Relaxed structures: Ag3PO4

In Ag3PO4, one Ag atom in 12 (4-fold site) was replaced by Co or Pb. All runs used one cell of 32 atoms, in which the atoms and the lattice relaxed.

Co substituting for Ag (4-fold site) in Ag3PO4 (P-1), 1 in 12, spin-polarized, relaxed in r2SCAN:
{"group": "P-1", "cell": {"a": 5.701, "b": 8.8, "c": 9.283, "alpha": 106.56, "beta": 90.25, "gamma": 101.87}, "sites": [["Ag", "1g", 0, 0.5, 0.5], ["Ag", "2i", 0.0277, 0.1534, 0.6016], ["Ag", "2i", 0.1721, 0.5437, 0.9044], ["Ag", "2i", 0.2337, 0.2594, 0.0201], ["Ag", "2i", 0.3357, 0.9654, 0.1048], ["Ag", "2i", 0.4709, 0.341, 0.4006], ["Co", "1f", 0.5, 0, 0.5], ["O", "2i", 0.0289, 0.2364, 0.3884], ["O", "2i", 0.0519, 0.0475, 0.7928], ["O", "2i", 0.1021, 0.6021, 0.2797], ["O", "2i", 0.1426, 0.8163, 0.8777], ["O", "2i", 0.3999, 0.9191, 0.6887], ["O", "2i", 0.4153, 0.6935, 0.1119], ["O", "2i", 0.4704, 0.4792, 0.233], ["O", "2i", 0.4921, 0.2317, 0.6042], ["P", "2i", 0.1398, 0.8865, 0.7432], ["P", "2i", 0.3734, 0.6354, 0.2535]]}

Co substituting for Ag (4-fold site) in Ag3PO4 (P-1), 1 in 12, spin-polarized, relaxed in PBEsol:
{"group": "P-1", "cell": {"a": 5.623, "b": 8.735, "c": 9.243, "alpha": 106.54, "beta": 90.72, "gamma": 101.26}, "sites": [["Ag", "1g", 0, 0.5, 0.5], ["Ag", "2i", 0.0188, 0.1505, 0.5993], ["Ag", "2i", 0.1718, 0.543, 0.9071], ["Ag", "2i", 0.2331, 0.2602, 0.0184], ["Ag", "2i", 0.3357, 0.9675, 0.102], ["Ag", "2i", 0.4727, 0.3436, 0.4033], ["Co", "1f", 0.5, 0, 0.5], ["O", "2i", 0.0271, 0.2397, 0.3912], ["O", "2i", 0.0477, 0.0487, 0.7899], ["O", "2i", 0.0972, 0.6015, 0.2774], ["O", "2i", 0.1363, 0.8163, 0.8807], ["O", "2i", 0.4072, 0.9183, 0.6927], ["O", "2i", 0.4186, 0.6938, 0.1105], ["O", "2i", 0.4762, 0.4779, 0.2346], ["O", "2i", 0.4936, 0.2293, 0.6013], ["P", "2i", 0.1403, 0.8862, 0.7434], ["P", "2i", 0.3738, 0.6352, 0.2535]]}

Co substituting for Ag (4-fold site) in Ag3PO4 (P-1), 1 in 12, spin-polarized, relaxed in r2SCAN+rVV10:
{"group": "P-1", "cell": {"a": 5.628, "b": 8.73, "c": 9.284, "alpha": 106.5, "beta": 90.42, "gamma": 101.54}, "sites": [["Ag", "1g", 0, 0.5, 0.5], ["Ag", "2i", 0.0276, 0.1528, 0.6014], ["Ag", "2i", 0.1727, 0.5432, 0.9056], ["Ag", "2i", 0.2335, 0.2594, 0.0213], ["Ag", "2i", 0.3356, 0.9668, 0.1042], ["Ag", "2i", 0.473, 0.342, 0.4006], ["Co", "1f", 0.5, 0, 0.5], ["O", "2i", 0.0316, 0.2352, 0.3877], ["O", "2i", 0.0526, 0.0498, 0.7949], ["O", "2i", 0.0988, 0.6016, 0.2809], ["O", "2i", 0.1471, 0.8151, 0.8767], ["O", "2i", 0.4025, 0.9198, 0.6872], ["O", "2i", 0.4139, 0.6953, 0.1132], ["O", "2i", 0.4709, 0.477, 0.2314], ["O", "2i", 0.4901, 0.2329, 0.6037], ["P", "2i", 0.1407, 0.887, 0.7433], ["P", "2i", 0.3728, 0.6351, 0.2537]]}

Pb substituting for Ag (4-fold site) in Ag3PO4 (P-1), 1 in 12, relaxed in r2SCAN:
{"group": "P-1", "cell": {"a": 5.527, "b": 8.995, "c": 9.616, "alpha": 106.67, "beta": 93.52, "gamma": 97.9}, "sites": [["Ag", "1g", 0, 0.5, 0.5], ["Ag", "2i", 0.0187, 0.1499, 0.5994], ["Ag", "2i", 0.1696, 0.5373, 0.9047], ["Ag", "2i", 0.2437, 0.2421, 0.9965], ["Ag", "2i", 0.3367, 0.9504, 0.0925], ["Ag", "2i", 0.457, 0.3481, 0.4038], ["O", "2i", 0.013, 0.245, 0.3827], ["O", "2i", 0.0451, 0.0325, 0.7922], ["O", "2i", 0.1001, 0.6056, 0.2817], ["O", "2i", 0.1261, 0.8054, 0.8848], ["O", "2i", 0.4064, 0.6711, 0.114], ["O", "2i", 0.4113, 0.9, 0.7191], ["O", "2i", 0.4384, 0.4406, 0.2118], ["O", "2i", 0.4585, 0.2826, 0.6184], ["P", "2i", 0.1385, 0.8729, 0.7543], ["P", "2i", 0.3703, 0.6078, 0.2458], ["Pb", "1f", 0.5, 0, 0.5]]}

Pb substituting for Ag (4-fold site) in Ag3PO4 (P-1), 1 in 12, relaxed in PBEsol:
{"group": "P-1", "cell": {"a": 5.47, "b": 8.899, "c": 9.657, "alpha": 107.7, "beta": 94.4, "gamma": 96.69}, "sites": [["Ag", "1g", 0, 0.5, 0.5], ["Ag", "2i", 0.0211, 0.1501, 0.5988], ["Ag", "2i", 0.1692, 0.5363, 0.9089], ["Ag", "2i", 0.2439, 0.2403, 0.9956], ["Ag", "2i", 0.3379, 0.9515, 0.0886], ["Ag", "2i", 0.4563, 0.3485, 0.4043], ["O", "2i", 0.0119, 0.2437, 0.3866], ["O", "2i", 0.0424, 0.0396, 0.7927], ["O", "2i", 0.092, 0.603, 0.2804], ["O", "2i", 0.1315, 0.8069, 0.8821], ["O", "2i", 0.4041, 0.6667, 0.1149], ["O", "2i", 0.4177, 0.904, 0.7185], ["O", "2i", 0.4357, 0.4302, 0.2094], ["O", "2i", 0.4596, 0.2873, 0.6163], ["P", "2i", 0.142, 0.8763, 0.7533], ["P", "2i", 0.366, 0.6021, 0.2452], ["Pb", "1f", 0.5, 0, 0.5]]}

Pb substituting for Ag (4-fold site) in Ag3PO4 (P-1), 1 in 12, relaxed in r2SCAN+rVV10:
{"group": "P-1", "cell": {"a": 5.455, "b": 8.917, "c": 9.593, "alpha": 106.17, "beta": 93.79, "gamma": 97.37}, "sites": [["Ag", "1g", 0, 0.5, 0.5], ["Ag", "2i", 0.0177, 0.1494, 0.5989], ["Ag", "2i", 0.1692, 0.5358, 0.9048], ["Ag", "2i", 0.2436, 0.2418, 0.9969], ["Ag", "2i", 0.3371, 0.9501, 0.0922], ["Ag", "2i", 0.4602, 0.3489, 0.4049], ["O", "2i", 0.0154, 0.2447, 0.3822], ["O", "2i", 0.0429, 0.0336, 0.7927], ["O", "2i", 0.0988, 0.6061, 0.2827], ["O", "2i", 0.1263, 0.8035, 0.8851], ["O", "2i", 0.4053, 0.6727, 0.1136], ["O", "2i", 0.4133, 0.8994, 0.7192], ["O", "2i", 0.4414, 0.4396, 0.2113], ["O", "2i", 0.4547, 0.283, 0.6193], ["P", "2i", 0.1377, 0.8725, 0.7545], ["P", "2i", 0.3715, 0.608, 0.2457], ["Pb", "1f", 0.5, 0, 0.5]]}
